Relaxed structures: Fm-3m ScSe(100) on Pm-3n Nb3Au(100)

2 cells of ScSe(100) on 1 of Nb3Au(100), with [010] along [010]; the film is strained by −4.6% and −4.6% in the plane and +1.1% along its normal. The learned potential PET-MAD placed the film on the substrate, for up to three pairs of terminations. DFT then relaxed up to 6 Å on each side of the interface, with the rest of the substrate held and the rest of the film rigid, and the same atoms of each slab alone.

The interface (5 Au, 15 Nb, 10 Sc and 10 Se atoms), relaxed in r2SCAN+rVV10:
40
Lattice="5.2034 0 0 0 5.2034 0 0 0 40.32" pbc="T T F"
Nb 5.193 2.581 7.24
Au 0.007 5.185 8.277
Nb 2.603 1.326 8.461
Nb 2.607 3.86 8.455
Nb 0.004 2.588 9.664
Nb 1.302 5.195 10.946
Nb 3.904 5.197 10.944
Au 2.605 2.594 11.009
Nb 0 2.602 12.279
Au 0 0 13.579
Nb 2.602 1.301 13.579
Nb 2.602 3.902 13.579
Nb 5.203 2.601 14.886
Au 2.601 2.602 16.113
Nb 1.306 0 16.195
Nb 3.897 0 16.196
Nb 5.202 2.602 17.531
Nb 2.599 1.294 18.626
Nb 2.599 3.911 18.626
Au 5.201 0.001 18.818
Sc 5.198 2.603 20.428
Se 2.596 2.603 21.247
Sc 2.592 0.001 21.471
Se 5.195 0.001 21.856
Se 2.594 0.001 24.355
Se 5.196 2.603 24.371
Sc 5.196 0.001 24.509
Sc 2.594 2.602 24.468
Sc 2.593 0.003 27.2
Se 5.195 0.003 27.2
Se 2.593 2.604 27.2
Sc 5.195 2.604 27.2
Se 5.2 2.59 29.907
Se 2.599 5.192 29.907
Sc 2.601 2.589 30.499
Sc 5.202 5.191 30.499
Sc 5.2 2.593 32.581
Sc 2.598 5.195 32.581
Se 2.598 2.593 33.245
Se 5.199 5.194 33.245

The strained slab of Fm-3m ScSe(100) alone (10 Sc and 10 Se atoms), relaxed in r2SCAN+rVV10:
20
Lattice="5.2034 0 0 0 5.2034 0 0 0 25.6" pbc="T T F"
Se 5.197 0.005 6.596
Se 2.595 2.607 6.596
Sc 2.595 0.005 7.292
Sc 5.197 2.607 7.292
Sc 5.197 0.005 9.372
Sc 2.595 2.606 9.372
Se 2.595 0.005 9.973
Se 5.197 2.607 9.973
Sc 2.594 0.006 12.668
Se 5.195 0.006 12.668
Se 2.594 2.607 12.668
Sc 5.195 2.607 12.668
Se 5.201 2.593 15.375
Se 2.599 5.195 15.375
Sc 2.601 2.592 15.968
Sc 5.203 5.194 15.968
Sc 5.2 2.596 18.049
Sc 2.598 5.198 18.049
Se 2.598 2.596 18.714
Se 5.2 5.198 18.714

The interface (5 Au, 15 Nb, 10 Sc and 10 Se atoms), relaxed in r2SCAN+rVV10:
40
Lattice="5.2034 0 0 0 5.2034 0 0 0 40.32" pbc="T T F"
Au 2.603 2.583 7.382
Nb 1.238 5.186 7.499
Nb 3.96 5.188 7.505
Nb 0.001 2.594 8.521
Nb 2.601 1.298 9.935
Nb 2.598 3.907 9.928
Au 0.001 5.194 10.003
Nb 5.201 2.594 11.184
Nb 1.301 0 12.535
Nb 3.902 0 12.535
Au 2.602 2.602 12.535
Nb 5.202 2.605 13.793
Au 0 0.001 15.125
Nb 2.603 1.298 15.154
Nb 2.601 3.909 15.157
Nb 0 2.601 16.321
Au 2.601 2.603 17.711
Nb 1.261 0.003 17.771
Nb 3.941 0.004 17.771
Nb 5.203 2.611 18.86
Sc 2.6 2.616 20.559
Sc 5.202 0.011 20.666
Se 2.6 0.014 21.549
Se 5.202 2.613 21.516
Se 5.202 0.013 24.206
Se 2.6 2.615 24.219
Sc 2.6 0.013 24.288
Sc 5.202 2.614 24.32
Se 2.599 0.016 27.031
Sc 5.201 0.016 27.031
Sc 2.599 2.617 27.031
Se 5.201 2.617 27.031
Se 0.003 0.001 29.738
Se 2.605 2.603 29.738
Sc 2.607 0 30.33
Sc 0.005 2.602 30.33
Sc 0.002 0.004 32.412
Sc 2.604 2.606 32.412
Se 2.603 0.004 33.076
Se 0.002 2.606 33.076
